Relaxed surfaces of KSr2Ni5Ge5 (P4/mmm)

Miller indices refer to the conventional cell with roughly a = 4.1 Å, c = 61.0 Å. A slab's termination, or an adsorbate's site, needn't be the most stable one. Unless it was free, the lattice is the bulk crystal's, which may come from another functional.

A (113) slab (80 Ge, 16 K, 80 Ni and 32 Sr atoms), relaxed in r2SCAN+rVV10 with the first 78 atoms held:
208
Lattice="5.8451 0 0 2.9225 60.9358 0 0 0 27.0005" pbc="T T F"
Ni 1.461 0.88 11.35
Ni 4.384 0.88 11.35
Ni 1.461 21.634 11.415
Ni 4.384 21.634 11.415
Ge 5.845 52.075 11.411
Ge 5.845 12.363 11.543
K 5.845 32.501 11.518
Sr 2.923 53.518 11.62
Sr 2.923 13.798 11.752
Ge 2.923 34.246 11.772
Ge 5.845 54.979 11.833
Ge 5.845 15.23 11.96
Ni 4.384 45.683 11.958
Ni 7.306 45.683 11.958
Ni 1.461 5.966 12.09
Ni 4.384 5.966 12.09
Ge 5.845 36.38 12.082
Ge 2.923 57.126 12.145
Ge 2.923 17.432 12.28
Sr 2.923 37.852 12.296
K 5.845 58.833 12.393
Sr 5.845 18.879 12.491
Ge 5.845 39.299 12.506
Ge 2.923 60.541 12.642
Ge 2.923 20.35 12.705
Ni 4.384 50.765 12.697
Ni 7.306 50.765 12.697
Ni 1.461 11.048 12.829
Ni 4.384 11.048 12.829
Ge 2.923 41.501 12.826
Ge 2.923 1.752 12.954
Ge 5.845 22.484 13.015
Sr 5.845 42.933 13.035
Sr 5.845 3.213 13.166
Ge 2.923 44.368 13.243
K 2.923 24.23 13.269
Ge 2.923 4.656 13.376
Ni 4.384 35.096 13.372
Ni 7.306 35.096 13.372
Ni 4.384 55.851 13.436
Ni 7.306 55.851 13.436
Ni 1.461 16.126 13.567
Ni 4.384 16.126 13.567
Ge 5.845 46.575 13.564
Ge 5.845 6.859 13.696
K 5.845 28.155 13.839
Sr 2.923 48.013 13.773
Sr 2.923 8.297 13.905
Ge 5.845 49.452 13.982
Ge 5.845 9.735 14.114
Ni 4.384 40.184 14.112
Ni 7.306 40.184 14.112
Ni 1.461 0.46 14.242
Ni 4.384 0.46 14.242
Ni 1.461 21.214 14.307
Ni 4.384 21.214 14.307
Ge 2.923 51.655 14.303
Ge 2.923 11.942 14.435
K 2.923 32.081 14.41
Sr 5.845 53.098 14.513
Sr 5.845 13.377 14.644
Ge 5.845 33.826 14.664
Ge 2.923 54.558 14.725
Ni 4.384 45.262 14.85
Ni 7.306 45.262 14.85
Ge 2.923 14.809 14.852
Ni 1.461 5.545 14.982
Ni 4.384 5.545 14.982
Ge 2.923 35.96 14.974
Ge 5.845 56.706 15.037
Ge 5.845 17.012 15.172
Sr 5.845 37.431 15.188
K 2.923 58.413 15.285
Sr 2.923 18.459 15.383
Ge 2.923 38.878 15.398
Ge 5.845 60.12 15.534
Ni 4.384 50.345 15.589
Ni 7.306 50.345 15.589
K 2.923 34.534 7.258
K 5.845 31.431 7.655
Ge 5.845 47.668 7.945
Sr 2.923 48.957 7.861
Sr 2.923 9.2 7.991
Ge 5.845 7.907 8.074
Ni 1.258 16.732 8.111
Ni 4.587 16.732 8.111
Ge 5.845 50.196 8.293
Ge 5.845 10.434 8.445
Sr 5.845 53.948 8.535
Sr 5.845 14.017 8.557
Ge 2.923 52.668 8.622
Ge 2.923 12.775 8.714
Ni 4.186 41.003 8.678
Ni 7.504 41.003 8.678
Ni 1.696 1.24 8.823
Ni 4.149 1.24 8.823
Ni 1.704 21.874 8.791
Ni 4.141 21.874 8.791
K 2.923 59.156 8.848
Ge 5.845 34.778 8.908
Ge 2.923 55.266 8.944
Ge 2.923 15.448 9.016
Sr 5.845 38.313 9.142
Ge 2.923 36.914 9.245
Sr 2.923 19.178 9.267
Ni 4.573 46.315 9.301
Ni 7.117 46.315 9.301
Ni 1.27 6.57 9.443
Ni 4.575 6.57 9.443
Ge 5.845 57.58 9.445
Ge 5.845 17.909 9.557
K 5.845 24.455 9.658
Ge 2.923 39.486 9.748
Ge 5.845 20.712 9.78
Ni 4.375 51.237 9.775
Ni 7.316 51.237 9.775
Ni 1.465 11.458 9.948
Ni 4.38 11.458 9.948
Ge 5.845 41.979 9.902
Sr 2.923 43.509 9.868
Ge 5.845 60.613 9.874
Ge 5.845 2.214 10.027
Sr 2.923 3.774 9.99
K 2.923 28.624 10.162
Ge 2.923 23.068 10.252
Ge 5.845 44.721 10.373
Ge 5.845 4.978 10.519
Ni 4.369 35.541 10.481
Ni 7.322 35.541 10.481
Ni 4.357 56.238 10.536
Ni 7.334 56.238 10.536
Ni 1.518 16.489 10.695
Ni 4.327 16.489 10.695
Ge 2.923 47.065 10.681
Ge 2.923 7.336 10.815
Sr 5.845 48.491 11.013
Ge 2.923 49.919 11.063
Sr 5.845 8.748 11.153
Ge 2.923 10.154 11.222
Ni 4.409 40.616 11.248
Ni 7.281 40.616 11.248
Ge 5.845 19.903 15.593
Ni 1.475 10.633 15.705
Ni 4.37 10.633 15.705
Ge 5.845 41.105 15.707
Sr 2.923 42.49 15.784
Ge 5.845 1.31 15.865
Sr 2.923 2.75 15.919
Ge 2.923 21.989 15.992
Ge 5.845 43.891 16.126
Ge 5.845 4.166 16.253
Ni 4.494 34.807 16.26
Ni 7.196 34.807 16.26
Ni 4.357 55.495 16.32
Ni 7.334 55.495 16.32
Ni 1.448 15.687 16.441
Ni 4.397 15.687 16.441
K 5.845 23.657 16.388
Ge 2.923 46.235 16.427
Ge 2.923 6.515 16.563
Sr 5.845 47.448 16.937
Ge 2.923 48.983 16.903
Ge 2.923 9.27 17.034
Ni 4.4 39.789 16.97
Ni 7.29 39.789 16.97
Ni 1.451 0 17.139
Ni 4.394 0 17.139
Sr 5.845 7.729 17.074
Ge 5.845 51.44 17.107
Ge 5.845 11.782 17.232
Ni 1.507 20.61 17.23
Ni 4.338 20.61 17.23
K 2.923 27.772 17.377
Ge 2.923 33.449 17.363
Ni 4.198 44.654 17.506
Ni 7.492 44.654 17.506
Ni 1.655 4.917 17.632
Ni 4.19 4.917 17.632
Ge 5.845 54.172 17.627
Ge 5.845 14.366 17.7
Sr 2.923 52.587 17.694
Sr 2.923 13.006 17.843
Ge 2.923 56.769 17.833
Ge 2.923 16.663 17.979
K 5.845 32.013 18
Ge 5.845 35.823 17.96
Ge 5.845 38.493 18.248
Ni 4.578 49.917 18.17
Ni 7.112 49.917 18.17
Ge 2.923 59.51 18.215
Ni 1.266 10.243 18.267
Ni 4.579 10.243 18.267
Sr 2.923 37.297 18.435
Sr 5.845 17.786 18.512
Ge 2.923 19.167 18.464
Ge 2.923 40.81 18.474
Ge 2.923 1.008 18.646
Ge 5.845 21.164 18.832
Ni 4.139 55.148 18.817
Ni 7.551 55.148 18.817
Ni 1.712 34.596 18.868
Ni 4.133 34.596 18.868
Ge 2.923 43.311 18.863
Ge 2.923 3.566 18.994
Sr 5.845 42.022 18.952
K 5.845 58.105 18.974
Sr 5.845 2.296 19.063
K 2.923 21.999 20.074
